Relaxed structures: P4/mmm MnAl(201) on F-43m GaN(110)

2 cells of MnAl(201) on 3 of GaN(110), with [010] along [1-1-2]; the film is strained by +2.8% and −1.3% in the plane and −0.8% along its normal. The learned potential PET-MAD placed the film on the substrate, for up to three pairs of terminations. DFT then relaxed up to 6 Å on each side of the interface, with the rest of the substrate held and the rest of the film rigid, and the same atoms of each slab alone.

The interface (18 Al, 36 Ga, 18 Mn and 36 N atoms), relaxed in r2SCAN+rVV10:
108
Lattice="3.1795 4.4965 0 -6.359 4.4965 0 0 0 43.2" pbc="T T F"
N -3.177 3.362 6.792
N 0.003 3.362 6.792
N -3.177 7.858 6.792
Ga -1.588 2.466 7.02
Ga 1.592 2.466 7.02
Ga -1.588 6.962 7.02
Ga 0.002 0.015 8.349
Ga -3.177 4.512 8.349
Ga 0.002 4.512 8.349
N -4.768 5.612 8.389
N -1.588 5.612 8.389
N 1.591 5.612 8.389
Ga -1.589 2.258 10.001
Ga 1.591 2.258 10.001
N -3.179 3.382 9.974
N 0.001 3.382 9.974
Ga -1.589 6.754 10.001
N -3.179 7.878 9.974
Ga 0 0 11.567
N -1.59 1.124 11.567
Ga -3.179 4.497 11.567
Ga 0 4.497 11.567
N -4.769 5.621 11.567
N -1.59 5.621 11.567
Ga -1.59 2.248 13.157
Ga 1.59 2.248 13.157
N -3.179 3.372 13.157
N 0 3.372 13.157
Ga -1.59 6.745 13.157
N -3.179 7.869 13.157
Ga 0 0 14.747
N -1.59 1.124 14.747
Ga -3.179 4.497 14.747
Ga 0 4.497 14.747
N -4.769 5.621 14.747
N -1.59 5.621 14.747
Ga -1.59 2.248 16.336
Ga 1.59 2.248 16.336
N -3.179 3.372 16.336
N 0 3.372 16.336
Ga -1.59 6.745 16.336
N -3.179 7.869 16.336
Ga 0 0 17.926
N -1.59 1.124 17.926
Ga -3.179 4.497 17.926
Ga 0 4.497 17.926
N -4.769 5.621 17.926
N -1.59 5.621 17.926
Ga -1.601 2.277 19.472
N -3.183 3.405 19.541
N 0.001 3.373 19.518
Ga -4.774 6.729 19.534
Ga -1.574 6.748 19.515
N -3.178 7.838 19.479
N 1.599 5.582 20.994
Ga -3.188 8.964 21.036
Ga -0.007 4.505 21.112
N -4.793 5.602 21.144
N -1.579 5.657 21.125
Ga -3.159 4.53 21.186
Ga -1.565 2.241 22.485
N -3.267 7.849 22.609
N -3.1 3.36 22.723
N -0.027 3.401 22.713
Ga -1.58 6.85 22.674
Ga 1.522 2.202 22.771
Ga 2.94 4.501 24.13
N 1.401 5.706 24.166
Ga -0.173 4.559 24.396
N -4.99 5.575 24.398
N -1.526 6.043 24.405
Ga -2.382 3.023 24.797
Mn -3.178 5.422 25.301
Mn -1.631 7.589 25.6
Al 0.766 1.181 26.223
Al 2.312 3.317 26.355
Mn 1.278 5.684 26.671
Mn -0.347 3.487 26.792
Al -2.902 3.613 27.449
Al -1.298 5.843 27.507
Mn -3.843 6.006 28.125
Mn -2.245 8.282 28.16
Al -0.109 1.667 28.752
Al 1.473 3.919 28.776
Mn -1.11 4.042 29.407
Mn 0.486 6.308 29.397
Al -3.682 4.201 30.068
Al -2.096 6.446 30.071
Mn -4.697 6.601 30.701
Mn -3.114 8.856 30.696
Al -0.911 2.236 31.361
Al 0.678 4.484 31.361
Mn -1.922 4.637 32.004
Mn -0.332 6.885 32.004
Al -4.522 4.79 32.647
Al -2.933 7.038 32.647
Mn 0.826 2.694 33.29
Mn 2.416 4.942 33.29
Al -1.774 2.846 33.933
Al -0.185 5.095 33.933
Mn -2.785 5.247 34.577
Mn -1.195 7.496 34.577
Al -5.386 5.4 35.22
Al -3.796 7.648 35.22
Mn -0.037 3.304 35.863
Mn 1.553 5.553 35.863
Al -2.638 3.457 36.506
Al -1.048 5.705 36.506

The strained slab of P4/mmm MnAl(201) alone (18 Al and 18 Mn atoms), relaxed in r2SCAN+rVV10:
36
Lattice="3.1795 4.4965 0 -6.359 4.4965 0 0 0 24" pbc="T T F"
Mn -5.059 3.684 6.519
Mn -3.47 5.932 6.519
Al 0.284 1.589 7.077
Al 1.874 3.838 7.077
Mn -2.353 1.766 7.658
Mn -0.763 4.014 7.658
Al -3.314 4.133 8.454
Al -1.724 6.381 8.454
Mn -5.907 4.281 9.128
Mn -4.318 6.529 9.128
Al -0.548 2.178 9.68
Al 1.041 4.426 9.68
Mn -3.125 2.313 10.369
Mn -1.535 4.561 10.369
Al -4.127 4.708 11.036
Al -2.538 6.957 11.036
Mn -0.386 0.376 11.654
Mn 1.204 2.625 11.654
Al -1.355 2.748 12.322
Al 0.234 4.997 12.322
Mn -3.956 2.901 12.965
Mn -2.366 5.149 12.965
Al -4.967 5.302 13.608
Al -3.377 7.55 13.608
Mn -1.208 0.958 14.251
Mn 0.382 3.206 14.251
Al -2.219 3.359 14.894
Al -0.629 5.607 14.894
Mn -4.819 3.511 15.537
Mn -3.229 5.76 15.537
Al 0.529 1.416 16.18
Al 2.119 3.664 16.18
Mn -2.071 1.568 16.823
Mn -0.481 3.817 16.823
Al -3.082 3.969 17.466
Al -1.492 6.217 17.466

The interface (18 Al, 36 Ga, 18 Mn and 36 N atoms), relaxed in r2SCAN+rVV10:
108
Lattice="3.1795 4.4965 0 -6.359 4.4965 0 0 0 43.2" pbc="T T F"
N -3.177 3.362 6.668
N 0.003 3.362 6.668
N -3.177 7.858 6.668
Ga -1.588 2.466 6.896
Ga 1.592 2.466 6.896
Ga -1.588 6.962 6.896
Ga 0.002 0.015 8.226
Ga -3.177 4.512 8.226
Ga 0.002 4.512 8.226
N -4.768 5.612 8.266
N -1.588 5.612 8.266
N 1.591 5.612 8.266
Ga -1.589 2.258 9.877
Ga 1.591 2.258 9.877
N -3.179 3.382 9.85
N 0.001 3.382 9.85
Ga -1.589 6.754 9.877
N -3.179 7.878 9.85
Ga 0 0 11.443
N -1.59 1.124 11.443
Ga -3.179 4.497 11.443
Ga 0 4.497 11.443
N -4.769 5.621 11.443
N -1.59 5.621 11.443
Ga -1.59 2.248 13.033
Ga 1.59 2.248 13.033
N -3.179 3.372 13.033
N 0 3.372 13.033
Ga -1.59 6.745 13.033
N -3.179 7.869 13.033
Ga 0 0 14.623
N -1.59 1.124 14.623
Ga -3.179 4.497 14.623
Ga 0 4.497 14.623
N -4.769 5.621 14.623
N -1.59 5.621 14.623
Ga -1.59 2.248 16.213
Ga 1.59 2.248 16.213
N -3.179 3.372 16.213
N 0 3.372 16.213
Ga -1.59 6.745 16.213
N -3.179 7.869 16.213
Ga 0 0 17.802
N -1.59 1.124 17.802
Ga -3.179 4.497 17.802
Ga 0 4.497 17.802
N -4.769 5.621 17.802
N -1.59 5.621 17.802
Ga -1.597 2.251 19.384
N -3.188 3.373 19.401
N 0.003 3.356 19.375
Ga -4.76 6.742 19.396
Ga -1.594 6.744 19.383
N -3.177 7.872 19.384
Ga -0.007 4.494 20.941
N -1.597 5.598 20.946
Ga 0.007 0.025 20.953
Ga -3.184 4.484 21.008
N -4.757 5.637 21.017
N 1.58 5.616 20.961
N -0.033 3.36 22.516
Ga -1.6 6.683 22.547
N -3.133 7.863 22.498
Ga -1.595 2.217 22.568
Ga 1.597 2.313 22.586
N -3.21 3.33 22.602
N 1.625 5.482 24.034
Ga -6.179 4.407 24.107
Ga -0.099 4.499 24.091
N -1.695 5.57 24.11
Ga -3.194 4.325 24.28
N -4.825 5.912 24.328
Mn -2.785 6.597 25.623
Al 0.619 2.463 25.728
Al 1.707 5.15 25.85
Mn -4.717 4.43 26.342
Al -2.154 4.254 26.96
Al -0.49 6.588 26.996
Mn 0.35 4.219 27.679
Mn -1.115 1.987 27.755
Al -4.921 6.292 28.226
Al -3.375 8.557 28.192
Mn -2.339 6.157 28.802
Mn -3.946 3.904 28.896
Al -1.381 3.789 29.594
Al 0.23 6.032 29.591
Mn -0.336 1.362 30.228
Mn 1.252 3.61 30.18
Al -4.1 5.716 30.821
Al -2.52 7.958 30.82
Mn -3.135 3.342 31.507
Mn -1.545 5.59 31.507
Al -0.535 3.189 32.15
Al 1.055 5.438 32.15
Mn 0.476 0.788 32.793
Mn 2.066 3.037 32.793
Al -3.283 5.132 33.436
Al -1.693 7.381 33.436
Mn -2.272 2.732 34.079
Mn -0.682 4.98 34.079
Al 0.329 2.579 34.722
Al 1.918 4.827 34.722
Mn -5.02 4.675 35.366
Mn -3.43 6.923 35.366
Al -2.419 4.522 36.009
Al -0.83 6.77 36.009
Mn -1.409 2.121 36.652
Mn 0.181 4.369 36.652

The strained slab of P4/mmm MnAl(201) alone (18 Al and 18 Mn atoms), relaxed in r2SCAN+rVV10:
36
Lattice="3.1795 4.4965 0 -6.359 4.4965 0 0 0 24" pbc="T T F"
Al 0.405 2.361 6.524
Al 1.995 4.609 6.524
Mn -4.959 4.468 7.142
Mn -3.369 6.716 7.142
Al -2.316 4.285 7.674
Al -0.727 6.534 7.674
Mn -1.364 1.926 8.4
Mn 0.225 4.174 8.4
Al 1.205 1.796 9.095
Al 2.794 4.044 9.095
Mn -4.128 3.88 9.732
Mn -2.538 6.128 9.732
Al -1.539 3.736 10.346
Al 0.051 5.984 10.346
Mn -0.547 1.348 11.036
Mn 1.042 3.596 11.036
Al -4.312 5.696 11.658
Al -2.722 7.945 11.658
Mn -3.327 3.314 12.322
Mn -1.737 5.562 12.322
Al -0.727 3.161 12.965
Al 0.863 5.409 12.965
Mn 0.284 0.76 13.608
Mn 1.874 3.008 13.608
Al -3.475 5.104 14.251
Al -1.885 7.352 14.251
Mn -2.464 2.703 14.894
Mn -0.874 4.952 14.894
Al 0.137 2.551 15.537
Al 1.726 4.799 15.537
Mn -5.212 4.646 16.18
Mn -3.622 6.895 16.18
Al -2.611 4.494 16.823
Al -1.022 6.742 16.823
Mn -1.601 2.093 17.466
Mn -0.011 4.341 17.466
